Relaxed structures from a DFT study of an adatom of Ni on free-standing monolayer 2H-WS2

They can include metastable forms and reference structures, such as a clean host or a free molecule. Learned potentials proposed many of the starting structures, and made any amorphous part.

A slab (NiS72W36, charge +2, net moment 2 μB), relaxed in r2SCAN+rVV10:
109
Lattice="19.0199 0 0 -9.5099 16.4717 0 0 0 19" pbc="T T F"
S 0 1.826 7.413
S 3.168 1.827 7.394
S 6.333 1.83 7.375
S 9.507 1.832 7.365
S 12.681 1.829 7.37
S 15.846 1.829 7.381
S -1.584 4.571 7.377
S 1.586 4.565 7.385
S 4.753 4.571 7.376
S 7.923 4.572 7.365
S 11.09 4.573 7.361
S 14.262 4.574 7.366
S -3.171 7.319 7.36
S 0.003 7.317 7.369
S 3.174 7.317 7.369
S 6.338 7.317 7.366
S 9.507 7.32 7.361
S 12.679 7.319 7.358
S -4.755 10.068 7.36
S -1.582 10.066 7.362
S 1.589 10.066 7.366
S 4.759 10.069 7.369
S 7.927 10.065 7.371
S 11.09 10.064 7.367
S -6.342 12.811 7.377
S -3.175 12.814 7.367
S 0.003 12.816 7.366
S 3.182 12.816 7.374
S 6.351 12.816 7.389
S 9.508 12.809 7.382
S -7.929 15.557 7.412
S -4.763 15.563 7.385
S -1.586 15.558 7.368
S 1.587 15.557 7.369
S 4.766 15.564 7.389
S 7.935 15.56 7.418
W 6.348 -0.001 8.937
W 9.51 0.005 8.929
W 12.673 0.002 8.937
W 4.757 2.75 8.948
W 7.922 2.743 8.931
W 11.095 2.746 8.927
W 14.256 2.753 8.939
W -3.172 5.495 8.928
W -0.001 5.496 8.939
W 3.17 5.49 8.938
W 6.346 5.488 8.931
W 9.508 5.494 8.924
W 12.672 5.489 8.923
W -4.757 8.239 8.921
W -1.59 8.233 8.924
W 1.592 8.235 8.929
W 4.757 8.24 8.93
W 7.922 8.228 8.928
W 11.098 8.229 8.924
W -3.166 10.979 8.924
W 0.001 10.987 8.925
W 3.17 10.979 8.931
W 6.345 10.973 8.938
W 9.511 10.975 8.94
W 12.679 10.97 8.929
W -4.754 13.727 8.939
W -1.588 13.724 8.928
W 1.592 13.726 8.931
W 4.76 13.732 8.947
W 0.005 0.005 8.958
W 3.176 0.003 8.965
W 15.847 0.023 8.962
W 1.599 2.747 8.965
W 17.409 2.751 8.953
W 7.942 13.706 8.964
W 11.094 13.701 8.954
S 3.185 1.836 10.524
S 6.349 1.83 10.501
S 9.51 1.833 10.491
S 12.669 1.835 10.497
S -0.021 1.906 10.547
S 15.827 1.85 10.519
S -1.597 4.597 10.501
S 1.59 4.595 10.507
S 4.761 4.584 10.501
S 7.929 4.575 10.491
S 11.091 4.577 10.487
S 14.255 4.588 10.492
S -3.175 7.326 10.486
S -0.002 7.33 10.491
S 3.174 7.326 10.494
S 6.34 7.318 10.492
S 9.511 7.318 10.488
S 12.681 7.319 10.485
S -4.751 10.061 10.487
S -1.583 10.065 10.485
S 1.584 10.066 10.489
S 4.753 10.063 10.496
S 7.926 10.052 10.498
S 11.099 10.051 10.493
S -6.326 12.786 10.502
S -3.165 12.804 10.492
S 0.001 12.812 10.489
S 3.169 12.808 10.497
S 6.335 12.792 10.509
S 9.518 12.783 10.521
S -7.867 15.497 10.549
S -4.733 15.551 10.507
S -1.577 15.553 10.493
S 1.579 15.556 10.494
S 4.738 15.562 10.507
S 7.879 15.529 10.554
Ni 0.029 0.015 11.642

A slab (NiS72W36, charge +2), relaxed in r2SCAN+rVV10:
109
Lattice="19.0199 0 0 -9.5099 16.4717 0 0 0 19" pbc="T T F"
S 6.34 1.832 7.436
S 9.511 1.832 7.428
S 12.681 1.832 7.436
S -1.586 4.579 7.444
S 1.588 4.58 7.444
S 4.758 4.574 7.436
S 7.927 4.576 7.429
S 11.095 4.576 7.429
S 14.264 4.574 7.436
S -3.171 7.322 7.428
S 0.001 7.322 7.429
S 3.172 7.322 7.428
S 6.342 7.32 7.428
S 9.511 7.32 7.428
S 12.679 7.319 7.428
S -4.753 10.064 7.428
S -1.584 10.066 7.425
S 1.586 10.066 7.425
S 4.755 10.064 7.428
S 7.928 10.065 7.436
S 11.094 10.065 7.436
S -6.336 12.807 7.444
S -3.168 12.811 7.429
S 0.001 12.811 7.425
S 3.17 12.811 7.429
S 6.338 12.807 7.444
S -4.75 15.556 7.444
S -1.582 15.557 7.428
S 1.584 15.557 7.429
S 4.751 15.556 7.445
S 0.001 1.833 7.475
S 3.172 1.83 7.453
S 15.85 1.83 7.453
S 9.511 12.811 7.453
S -7.923 15.555 7.475
S 7.924 15.555 7.475
W 0.001 0.002 9.017
W 3.188 0.001 9.016
W 6.352 0 8.995
W 9.511 0.001 8.99
W 12.67 0 8.996
W 15.833 0.001 9.016
W 4.759 2.748 9.004
W 7.928 2.747 8.992
W 11.094 2.747 8.992
W 14.262 2.748 9.004
W 1.597 2.76 9.015
W 17.424 2.76 9.015
W -3.175 5.499 8.995
W 0.001 5.501 9
W 3.176 5.499 8.995
W 6.344 5.492 8.992
W 9.511 5.491 8.99
W 12.677 5.492 8.992
W -4.755 8.236 8.989
W -1.585 8.239 8.988
W 1.587 8.239 8.988
W 4.757 8.236 8.989
W 7.926 8.232 8.992
W 11.096 8.232 8.992
W -6.335 10.971 8.995
W -3.166 10.979 8.988
W 0.001 10.982 8.986
W 3.168 10.979 8.989
W 6.337 10.971 8.995
W 9.511 10.977 9.004
W -7.916 13.709 9.016
W -4.746 13.722 9
W -1.582 13.725 8.989
W 1.583 13.725 8.989
W 4.748 13.722 9
W 7.918 13.709 9.016
S -1.582 10.067 10.549
S 1.583 10.067 10.549
S 0.001 12.809 10.55
S 3.184 1.838 10.57
S 6.351 1.831 10.557
S 9.511 1.83 10.553
S 12.67 1.831 10.558
S 15.838 1.838 10.571
S 0.001 1.894 10.593
S -1.593 4.602 10.561
S 1.595 4.602 10.561
S 4.762 4.584 10.557
S 7.928 4.577 10.553
S 11.093 4.577 10.553
S 14.259 4.584 10.557
S -3.171 7.33 10.553
S 0.001 7.334 10.554
S 3.173 7.33 10.553
S 6.341 7.32 10.553
S 9.511 7.318 10.553
S 12.681 7.32 10.553
S -4.747 10.06 10.553
S 4.749 10.06 10.553
S 7.922 10.056 10.557
S 11.1 10.056 10.557
S -6.32 12.79 10.562
S -3.158 12.805 10.554
S 3.16 12.805 10.555
S 6.322 12.79 10.562
S 9.511 12.797 10.571
S -7.87 15.525 10.593
S 7.872 15.524 10.594
S -4.727 15.551 10.562
S -1.575 15.553 10.553
S 1.577 15.553 10.554
S 4.728 15.551 10.562
Ni 0.001 0 11.575

A slab (NiS72W36), relaxed in r2SCAN+rVV10:
109
Lattice="19.0199 0 0 -9.5099 16.4717 0 0 0 19" pbc="T T F"
S 0 1.826 7.484
S 3.169 1.829 7.47
S 6.338 1.831 7.459
S 9.51 1.831 7.455
S 12.683 1.831 7.46
S 15.851 1.829 7.471
S -1.584 4.572 7.464
S 1.585 4.572 7.463
S 4.755 4.572 7.459
S 7.925 4.575 7.455
S 11.096 4.575 7.456
S 14.266 4.572 7.46
S -3.17 7.319 7.454
S 0.001 7.317 7.456
S 3.171 7.32 7.454
S 6.341 7.32 7.455
S 9.511 7.321 7.455
S 12.68 7.32 7.455
S -4.755 10.066 7.454
S -1.585 10.065 7.452
S 1.586 10.065 7.452
S 4.756 10.066 7.454
S 7.928 10.068 7.46
S 11.093 10.068 7.459
S -6.342 12.813 7.463
S -3.172 12.812 7.455
S 0.001 12.811 7.452
S 3.173 12.813 7.456
S 6.343 12.813 7.463
S 9.51 12.812 7.47
S -7.928 15.558 7.484
S -4.757 15.558 7.463
S -1.585 15.557 7.454
S 1.586 15.557 7.454
S 4.758 15.558 7.464
S 7.929 15.558 7.484
W 0.001 -0.001 9.027
W 3.179 0.006 9.036
W 6.344 0 9.02
W 9.51 0 9.017
W 12.676 -0.001 9.021
W 15.841 0.006 9.037
W 1.595 2.749 9.037
W 4.757 2.746 9.028
W 7.926 2.746 9.019
W 11.095 2.745 9.019
W 14.263 2.746 9.029
W 17.426 2.749 9.037
W -3.171 5.493 9.021
W 0.001 5.492 9.025
W 3.172 5.494 9.021
W 6.341 5.491 9.019
W 9.511 5.49 9.018
W 12.68 5.491 9.019
W -4.754 8.236 9.017
W -1.584 8.236 9.016
W 1.586 8.236 9.016
W 4.755 8.236 9.017
W 7.926 8.235 9.019
W 11.096 8.235 9.019
W -6.337 10.978 9.02
W -3.169 10.98 9.016
W 0.001 10.981 9.014
W 3.17 10.98 9.016
W 6.338 10.978 9.021
W 9.511 10.979 9.028
W -4.753 13.725 9.024
W -1.584 13.726 9.016
W 1.584 13.726 9.016
W 4.754 13.725 9.025
W 7.926 13.715 9.037
W 11.094 13.715 9.036
S 3.178 1.834 10.599
S 6.346 1.83 10.585
S 9.51 1.829 10.581
S 12.674 1.83 10.586
S 15.843 1.834 10.6
S 0.001 1.895 10.646
S -1.59 4.588 10.589
S 1.591 4.588 10.589
S 4.758 4.58 10.585
S 7.927 4.576 10.581
S 11.094 4.576 10.581
S 14.263 4.58 10.585
S -3.17 7.325 10.581
S 0.001 7.326 10.581
S 3.171 7.325 10.581
S 6.34 7.321 10.581
S 9.511 7.319 10.581
S 12.681 7.321 10.581
S -4.751 10.063 10.58
S -1.583 10.066 10.578
S 1.584 10.066 10.578
S 4.752 10.063 10.581
S 7.923 10.061 10.585
S 11.099 10.061 10.585
S -6.331 12.8 10.588
S -3.165 12.808 10.581
S 0 12.809 10.578
S 3.166 12.808 10.581
S 6.332 12.799 10.589
S 9.511 12.803 10.599
S -7.867 15.523 10.646
S 7.868 15.523 10.646
S -4.74 15.555 10.588
S -1.581 15.554 10.58
S 1.581 15.554 10.581
S 4.741 15.555 10.589
Ni -9.509 16.47 11.548

A slab (NiS72W36, charge +1, net moment 1 μB), relaxed in r2SCAN+rVV10:
109
Lattice="19.0199 0 0 -9.5099 16.4717 0 0 0 19" pbc="T T F"
S 0.001 1.821 7.425
S 3.173 1.835 7.39
S 6.341 1.834 7.377
S 9.51 1.833 7.37
S 12.68 1.834 7.377
S 15.848 1.834 7.39
S -1.585 4.563 7.398
S 1.586 4.563 7.398
S 4.757 4.576 7.382
S 7.926 4.58 7.373
S 11.095 4.58 7.373
S 14.264 4.576 7.382
S -3.17 7.317 7.38
S 0.001 7.309 7.386
S 3.171 7.317 7.38
S 6.342 7.323 7.378
S 9.511 7.325 7.377
S 12.679 7.323 7.378
S -4.757 10.066 7.38
S -1.585 10.061 7.377
S 1.586 10.061 7.377
S 4.758 10.066 7.38
S 7.929 10.071 7.387
S 11.092 10.071 7.387
S -6.347 12.814 7.394
S -3.173 12.811 7.379
S 0 12.808 7.373
S 3.175 12.811 7.379
S 6.348 12.814 7.394
S 9.511 12.816 7.403
S -7.927 15.559 7.418
S -4.755 15.559 7.386
S -1.584 15.556 7.371
S 1.585 15.556 7.371
S 4.756 15.559 7.386
S 7.928 15.559 7.418
W 6.349 0.003 8.94
W 9.51 0.002 8.933
W 12.672 0.002 8.94
W 7.929 2.749 8.936
W 11.092 2.749 8.936
W 3.176 5.492 8.949
W 6.345 5.493 8.941
W 9.511 5.493 8.938
W 12.676 5.493 8.941
W 15.845 5.492 8.949
W -4.755 8.235 8.942
W -1.585 8.233 8.944
W 1.586 8.233 8.944
W 4.757 8.235 8.942
W 7.927 8.236 8.944
W 11.095 8.236 8.944
W -6.338 10.977 8.949
W -3.169 10.979 8.941
W 0.001 10.979 8.938
W 3.17 10.979 8.941
W 6.339 10.977 8.949
W -4.752 13.727 8.95
W -1.583 13.726 8.936
W 1.584 13.726 8.936
W 4.753 13.727 8.95
W 3.19 0.016 8.961
W 15.83 0.016 8.961
W 1.609 2.738 8.972
W 4.764 2.75 8.951
W 14.257 2.749 8.95
W 17.412 2.738 8.972
W 0.001 5.484 8.958
W 9.511 10.979 8.96
W 7.926 13.716 8.974
W 11.095 13.716 8.974
W 9.51 16.465 8.963
S 3.198 1.837 10.53
S 6.355 1.832 10.505
S 9.51 1.831 10.498
S 12.666 1.832 10.505
S 15.823 1.837 10.529
S -1.597 4.586 10.519
S 1.598 4.586 10.52
S 4.766 4.583 10.51
S 7.929 4.577 10.502
S 11.092 4.577 10.502
S 14.255 4.582 10.51
S -3.172 7.324 10.508
S 0.001 7.323 10.511
S 3.173 7.324 10.508
S 6.342 7.321 10.505
S 9.511 7.319 10.506
S 12.679 7.321 10.505
S -4.749 10.062 10.507
S -1.583 10.065 10.504
S 1.584 10.065 10.504
S 4.75 10.062 10.507
S 7.922 10.059 10.514
S 11.1 10.059 10.514
S -6.324 12.797 10.518
S -3.162 12.809 10.505
S 0.001 12.81 10.5
S 3.163 12.809 10.504
S 6.325 12.797 10.518
S 9.511 12.8 10.534
S -4.729 15.558 10.512
S -1.577 15.556 10.5
S 1.578 15.556 10.5
S 4.729 15.558 10.512
S 0 1.888 10.57
S -7.846 15.537 10.556
S 7.846 15.537 10.555
Ni 9.51 16.439 11.63

A slab (NiS72W36, charge +1, net moment 1 μB), relaxed in HSE06:
109
Lattice="18.9535 0 0 -9.4768 16.4142 0 0 0 19" pbc="T T F"
S 3.16 1.827 7.324
S 6.317 1.827 7.309
S 9.477 1.826 7.302
S 12.636 1.827 7.309
S 15.794 1.827 7.323
S -1.58 4.55 7.325
S 1.581 4.55 7.326
S 4.739 4.559 7.312
S 7.898 4.562 7.304
S 11.056 4.562 7.304
S 14.215 4.559 7.312
S -3.159 7.293 7.309
S 0 7.286 7.314
S 3.159 7.293 7.309
S 6.32 7.297 7.307
S 9.477 7.298 7.306
S 12.634 7.297 7.307
S -4.74 10.031 7.308
S -1.58 10.028 7.306
S 1.58 10.028 7.306
S 4.741 10.031 7.309
S 7.901 10.034 7.315
S 11.053 10.034 7.315
S -6.324 12.768 7.323
S -3.163 12.767 7.309
S 0 12.765 7.303
S 3.163 12.767 7.309
S 6.325 12.769 7.323
S 9.477 12.769 7.331
S -4.739 15.505 7.317
S -1.579 15.503 7.303
S 1.58 15.503 7.303
S 4.74 15.505 7.317
S 0 1.815 7.357
S -7.901 15.505 7.353
S 7.902 15.505 7.353
W 3.178 0.012 8.888
W 6.325 0.002 8.867
W 9.477 0.001 8.861
W 12.629 0.002 8.867
W 15.776 0.013 8.888
W 1.599 2.735 8.897
W 4.746 2.74 8.877
W 7.9 2.738 8.863
W 11.054 2.738 8.863
W 14.208 2.74 8.876
W 17.355 2.736 8.896
W 0 5.468 8.881
W 3.164 5.474 8.873
W 6.321 5.473 8.866
W 9.477 5.473 8.863
W 12.633 5.473 8.866
W 15.79 5.474 8.873
W -4.739 8.206 8.866
W -1.58 8.206 8.867
W 1.58 8.206 8.867
W 4.74 8.206 8.866
W 7.898 8.206 8.868
W 11.056 8.206 8.868
W -6.316 10.938 8.873
W -3.158 10.941 8.865
W 0 10.941 8.863
W 3.159 10.941 8.866
W 6.316 10.938 8.874
W 9.477 10.939 8.883
W -4.736 13.678 8.875
W -1.578 13.678 8.862
W 1.578 13.678 8.863
W 4.737 13.678 8.875
W 7.898 13.666 8.898
W 11.057 13.665 8.897
W -9.476 16.411 8.903
S 3.183 1.832 10.449
S 6.331 1.826 10.427
S 9.477 1.824 10.421
S 12.623 1.826 10.427
S 15.77 1.832 10.449
S -1.591 4.575 10.44
S 1.591 4.575 10.44
S 4.748 4.567 10.431
S 7.901 4.561 10.423
S 11.053 4.561 10.423
S 14.206 4.567 10.43
S -3.161 7.3 10.427
S 0 7.3 10.429
S 3.161 7.3 10.428
S 6.319 7.295 10.426
S 9.477 7.292 10.425
S 12.635 7.295 10.425
S -4.733 10.026 10.427
S -1.578 10.031 10.423
S 1.578 10.031 10.423
S 4.734 10.027 10.427
S 7.893 10.022 10.433
S 11.061 10.022 10.433
S -6.302 12.75 10.439
S -3.151 12.764 10.425
S 0 12.765 10.421
S 3.152 12.764 10.425
S 6.303 12.751 10.439
S -4.713 15.501 10.434
S -1.572 15.501 10.422
S 1.573 15.501 10.422
S 4.714 15.502 10.434
S -0.001 1.878 10.474
S 9.477 12.751 10.452
S -7.83 15.479 10.467
S 7.831 15.48 10.467
Ni 9.479 16.383 11.698

A slab (NiS72W36), relaxed in HSE06:
109
Lattice="18.9535 0 0 -9.4768 16.4142 0 0 0 19" pbc="T T F"
S 6.316 1.825 7.448
S 9.477 1.824 7.443
S 12.639 1.824 7.448
S 4.738 4.556 7.448
S 7.897 4.559 7.444
S 11.057 4.559 7.444
S 14.216 4.556 7.448
S -3.159 7.294 7.443
S 0 7.291 7.445
S 3.159 7.294 7.443
S 6.318 7.294 7.443
S 9.477 7.295 7.444
S 12.635 7.295 7.443
S -4.739 10.031 7.443
S -1.58 10.031 7.441
S 1.58 10.03 7.441
S 4.739 10.031 7.443
S 7.899 10.032 7.448
S 11.054 10.033 7.448
S -3.162 12.768 7.445
S 0 12.767 7.441
S 3.162 12.768 7.445
S -1.58 15.503 7.443
S 1.581 15.503 7.443
S 0 1.814 7.48
S 3.158 1.822 7.461
S 15.797 1.822 7.46
S -1.579 4.555 7.453
S 1.579 4.555 7.453
S -6.321 12.769 7.453
S 6.321 12.769 7.453
S 9.477 12.768 7.461
S -7.905 15.506 7.48
S -4.742 15.504 7.453
S 4.743 15.504 7.453
S 7.906 15.506 7.48
W 0 -0.001 9.03
W 3.168 0.006 9.023
W 6.322 0 9.005
W 9.477 0 9.001
W 12.633 0 9.005
W 15.787 0.006 9.023
W 1.59 2.74 9.023
W 4.741 2.737 9.013
W 7.899 2.736 9.003
W 11.056 2.736 9.003
W 14.214 2.737 9.013
W 17.365 2.74 9.023
W -3.16 5.474 9.005
W 0 5.472 9.009
W 3.161 5.474 9.005
W 6.319 5.471 9.003
W 9.477 5.471 9.001
W 12.635 5.472 9.003
W -4.738 8.207 9.001
W -1.58 8.208 9
W 1.58 8.208 9.001
W 4.738 8.207 9.001
W 7.897 8.206 9.003
W 11.056 8.206 9.003
W -6.316 10.94 9.005
W -3.158 10.942 9.001
W 0 10.943 8.999
W 3.158 10.942 9.001
W 6.316 10.939 9.005
W 9.476 10.94 9.013
W -4.737 13.677 9.009
W -1.578 13.678 9.001
W 1.579 13.678 9.001
W 4.737 13.677 9.009
W 7.898 13.667 9.023
W 11.056 13.667 9.022
S 3.168 1.828 10.58
S 6.325 1.824 10.565
S 9.477 1.823 10.56
S 12.63 1.824 10.565
S 15.787 1.828 10.58
S 0 1.892 10.624
S -1.585 4.573 10.569
S 1.585 4.572 10.57
S 4.742 4.564 10.565
S 7.899 4.56 10.56
S 11.055 4.56 10.56
S 14.212 4.565 10.565
S -3.159 7.299 10.56
S 0 7.3 10.561
S 3.159 7.299 10.56
S 6.317 7.295 10.56
S 9.477 7.293 10.56
S 12.636 7.295 10.56
S -4.735 10.028 10.56
S -1.578 10.031 10.558
S 1.578 10.031 10.558
S 4.735 10.028 10.56
S 7.894 10.025 10.565
S 11.059 10.025 10.565
S -6.309 12.755 10.569
S -3.154 12.764 10.561
S 0 12.765 10.558
S 3.154 12.764 10.561
S 6.309 12.754 10.569
S 9.477 12.757 10.58
S -7.837 15.467 10.624
S -4.723 15.5 10.569
S -1.575 15.5 10.56
S 1.576 15.5 10.56
S 4.724 15.5 10.569
S 7.838 15.467 10.624
Ni 0 0 11.559

A slab (NiS72W36, charge -1, net moment 1 μB), relaxed in r2SCAN+rVV10:
109
Lattice="19.0199 0 0 -9.5099 16.4717 0 0 0 19" pbc="T T F"
S 0 1.825 7.481
S 3.168 1.828 7.474
S 6.338 1.83 7.461
S 9.51 1.831 7.459
S 12.682 1.83 7.461
S 15.853 1.828 7.474
S -1.586 4.572 7.464
S 1.586 4.572 7.464
S 4.755 4.572 7.461
S 7.924 4.574 7.458
S 11.096 4.574 7.458
S 14.265 4.572 7.461
S -3.17 7.319 7.456
S 0 7.318 7.459
S 3.17 7.319 7.456
S 6.342 7.319 7.459
S 9.51 7.321 7.458
S 12.678 7.319 7.459
S -4.756 10.066 7.457
S -1.586 10.065 7.455
S 1.586 10.065 7.455
S 4.756 10.066 7.457
S 7.927 10.067 7.461
S 11.093 10.067 7.461
S -6.343 12.812 7.465
S -3.172 12.811 7.46
S 0 12.811 7.456
S 3.171 12.811 7.459
S 6.343 12.812 7.465
S 9.51 12.814 7.475
S -7.928 15.558 7.481
S -4.757 15.558 7.465
S -1.586 15.556 7.457
S 1.586 15.556 7.457
S 4.757 15.558 7.465
S 7.929 15.558 7.481
W 0 -0.001 9.022
W 3.176 0 9.035
W 6.344 0 9.021
W 12.676 0 9.021
W 15.844 0 9.035
W -1.589 2.75 9.035
W 1.589 2.75 9.035
W 4.76 2.747 9.027
W 7.923 2.745 9.019
W 11.097 2.745 9.019
W 14.26 2.747 9.027
W -3.173 5.492 9.02
W 0 5.49 9.023
W 3.173 5.493 9.02
W 6.34 5.488 9.019
W 9.51 5.49 9.018
W 12.68 5.488 9.019
W -4.753 8.236 9.017
W -1.587 8.236 9.016
W 1.587 8.236 9.016
W 4.753 8.236 9.017
W 7.926 8.236 9.019
W 11.094 8.236 9.019
W -6.339 10.977 9.021
W -3.17 10.978 9.017
W 0 10.98 9.016
W 3.17 10.978 9.017
W 6.339 10.977 9.021
W 9.51 10.975 9.028
W -7.922 13.72 9.036
W -4.755 13.726 9.024
W -1.583 13.727 9.017
W 1.583 13.727 9.017
W 4.755 13.726 9.024
W 7.922 13.72 9.036
W 0 16.469 9.017
S 3.174 1.832 10.593
S 6.345 1.829 10.583
S 9.51 1.83 10.578
S 12.675 1.829 10.583
S 15.846 1.832 10.593
S 0 1.894 10.641
S -1.591 4.587 10.585
S 1.591 4.588 10.585
S 4.757 4.58 10.583
S 7.926 4.575 10.579
S 11.095 4.575 10.579
S 14.263 4.579 10.583
S -3.17 7.323 10.578
S 0 7.325 10.578
S 3.17 7.323 10.578
S 6.341 7.32 10.577
S 9.51 7.319 10.579
S 12.68 7.32 10.577
S -4.752 10.063 10.579
S -1.584 10.065 10.576
S 1.584 10.065 10.576
S 4.752 10.063 10.578
S 7.922 10.061 10.583
S 11.098 10.061 10.583
S -6.332 12.799 10.586
S -3.165 12.808 10.578
S 0 12.81 10.577
S 3.165 12.808 10.578
S 6.332 12.799 10.586
S 9.51 12.807 10.593
S -7.87 15.524 10.642
S 7.869 15.524 10.642
S -4.741 15.555 10.586
S -1.582 15.554 10.579
S 1.582 15.554 10.579
S 4.741 15.555 10.586
Ni 0 0 11.545

A slab (NiS72W36, charge -2), relaxed in r2SCAN+rVV10:
109
Lattice="19.0199 0 0 -9.5099 16.4717 0 0 0 19" pbc="T T F"
S 6.338 1.825 7.615
S 9.513 1.825 7.618
S 12.688 1.824 7.646
S 4.751 4.573 7.615
S 7.927 4.573 7.605
S 11.1 4.573 7.616
S 14.275 4.571 7.65
S -3.164 7.308 7.636
S -0.005 7.308 7.639
S 3.165 7.321 7.615
S 6.339 7.323 7.605
S 9.513 7.322 7.603
S 12.687 7.322 7.618
S -4.753 10.067 7.623
S -1.584 10.062 7.627
S 1.584 10.067 7.623
S 4.753 10.07 7.618
S 7.926 10.071 7.616
S 11.1 10.071 7.618
S -6.348 12.822 7.636
S -3.172 12.814 7.627
S 0.004 12.813 7.624
S 3.18 12.823 7.639
S 6.339 12.82 7.646
S -4.768 15.558 7.639
S -1.584 15.554 7.623
S 1.601 15.559 7.639
S -0.014 1.821 7.745
S 3.164 1.826 7.65
S -1.584 4.542 7.69
S 1.579 4.571 7.65
S 9.512 12.822 7.65
S -7.953 15.573 7.69
S 4.784 15.573 7.689
S 7.927 15.575 7.75
S 15.867 1.822 7.75
W 3.177 0 9.217
W 6.343 0.002 9.182
W 12.676 0.005 9.216
W 4.771 2.748 9.182
W 7.922 2.745 9.168
W 11.09 2.746 9.182
W 1.61 2.76 9.224
W 14.231 2.759 9.223
W -3.171 5.499 9.217
W 0.004 5.495 9.217
W 3.181 5.502 9.182
W 6.344 5.492 9.163
W 9.508 5.496 9.163
W 12.674 5.498 9.182
W -4.75 8.238 9.182
W -1.588 8.236 9.191
W 1.589 8.236 9.182
W 4.754 8.232 9.168
W 7.929 8.231 9.163
W 11.091 8.233 9.168
W -6.336 10.984 9.182
W -3.169 10.981 9.182
W 0 10.985 9.182
W 3.169 10.98 9.182
W 6.338 10.975 9.182
W 9.514 10.971 9.182
W -7.918 13.721 9.217
W -4.756 13.723 9.191
W -1.581 13.724 9.182
W 1.58 13.723 9.191
W 4.758 13.72 9.216
W 7.92 13.689 9.223
W -0.001 16.47 9.182
W 0.011 0.001 9.304
W -1.578 2.753 9.304
W 6.331 16.466 9.304
S 6.353 1.833 10.736
S 9.498 1.834 10.733
S 4.771 4.584 10.732
S 7.927 4.579 10.721
S 11.081 4.584 10.731
S 3.179 7.33 10.736
S 6.344 7.32 10.721
S 9.508 7.319 10.724
S 12.673 7.33 10.734
S 7.926 10.049 10.731
S -4.753 10.066 10.74
S -1.583 10.071 10.742
S 1.585 10.067 10.738
S 4.753 10.053 10.733
S 11.1 10.054 10.734
S -3.164 12.809 10.742
S -0.004 12.809 10.744
S -1.584 15.555 10.738
S 3.216 1.839 10.763
S 12.636 1.838 10.767
S -1.584 4.613 10.804
S 1.616 4.61 10.764
S 14.238 4.608 10.764
S -3.174 7.338 10.756
S 0.006 7.339 10.753
S -6.326 12.798 10.756
S 3.159 12.799 10.752
S 6.326 12.769 10.767
S 9.525 12.771 10.763
S -7.891 15.538 10.804
S 4.722 15.537 10.804
S -4.736 15.552 10.753
S 1.569 15.552 10.752
S 0.139 1.91 10.907
S 15.713 1.91 10.903
S 7.926 15.398 10.903
Ni 17.436 0.915 11.397

A slab (NiS72W36, charge -2, net moment 2 μB), relaxed in r2SCAN+rVV10:
109
Lattice="19.0199 0 0 -9.5099 16.4717 0 0 0 19" pbc="T T F"
S 3.164 1.825 7.65
S 6.339 1.825 7.616
S 9.514 1.825 7.616
S 12.69 1.825 7.649
S 1.578 4.571 7.65
S 4.752 4.573 7.615
S 7.927 4.573 7.603
S 11.102 4.573 7.615
S 14.276 4.571 7.65
S -3.163 7.307 7.638
S -0.004 7.307 7.638
S 3.166 7.322 7.616
S 6.339 7.322 7.603
S 9.514 7.322 7.603
S 12.688 7.322 7.616
S -4.751 10.067 7.622
S -1.583 10.062 7.626
S 1.585 10.067 7.622
S 4.753 10.071 7.616
S 7.927 10.072 7.615
S 11.1 10.071 7.616
S -6.347 12.823 7.638
S -3.172 12.814 7.626
S 0.005 12.813 7.626
S 3.181 12.823 7.638
S 6.341 12.821 7.649
S 9.512 12.822 7.65
S -4.768 15.559 7.638
S -1.583 15.555 7.622
S 1.601 15.559 7.638
S -1.583 4.542 7.691
S -7.952 15.574 7.691
S 4.786 15.574 7.691
S -0.014 1.821 7.752
S 15.867 1.821 7.752
S 7.927 15.575 7.752
W 3.178 0.001 9.218
W 6.343 -0.001 9.181
W 9.51 -0.001 9.181
W 12.676 0.001 9.218
W 4.767 2.747 9.182
W 7.926 2.747 9.167
W 11.086 2.747 9.181
W 1.617 2.763 9.226
W 14.236 2.763 9.226
W -3.172 5.496 9.218
W 0.005 5.496 9.218
W 3.178 5.499 9.181
W 6.345 5.493 9.162
W 9.508 5.493 9.162
W 12.675 5.499 9.182
W -4.753 8.238 9.181
W -1.584 8.238 9.191
W 1.587 8.238 9.181
W 4.758 8.235 9.167
W 7.927 8.231 9.162
W 11.095 8.235 9.167
W -6.337 10.981 9.181
W -3.167 10.982 9.181
W 0 10.982 9.181
W 3.17 10.981 9.181
W 6.338 10.972 9.181
W 9.515 10.972 9.181
W -7.921 13.721 9.217
W -4.751 13.725 9.191
W -1.583 13.725 9.181
W 1.584 13.725 9.191
W 4.754 13.721 9.218
W 7.926 13.691 9.226
W -1.583 2.756 9.306
W -9.499 16.467 9.306
W 6.333 16.467 9.307
S 6.354 1.833 10.733
S 9.499 1.834 10.733
S 4.772 4.585 10.731
S 7.927 4.579 10.72
S 11.081 4.584 10.731
S 3.181 7.33 10.733
S 6.345 7.319 10.72
S 9.509 7.319 10.721
S 12.673 7.33 10.733
S 7.927 10.049 10.731
S -4.752 10.067 10.738
S -1.583 10.072 10.742
S 1.586 10.067 10.738
S 4.753 10.054 10.733
S 11.1 10.054 10.733
S -3.164 12.809 10.742
S -0.003 12.809 10.742
S -1.583 15.556 10.738
S 3.217 1.838 10.765
S 12.637 1.838 10.765
S -1.583 4.615 10.805
S 1.616 4.611 10.765
S 14.237 4.611 10.765
S -3.173 7.339 10.754
S 0.007 7.339 10.754
S -6.325 12.798 10.754
S 3.159 12.798 10.754
S 6.326 12.769 10.765
S 9.527 12.769 10.765
S -7.889 15.537 10.805
S 4.722 15.537 10.805
S -4.735 15.552 10.754
S 1.569 15.552 10.754
S 0.141 1.911 10.907
S 15.713 1.91 10.908
S 7.927 15.397 10.907
Ni 17.437 0.915 11.397
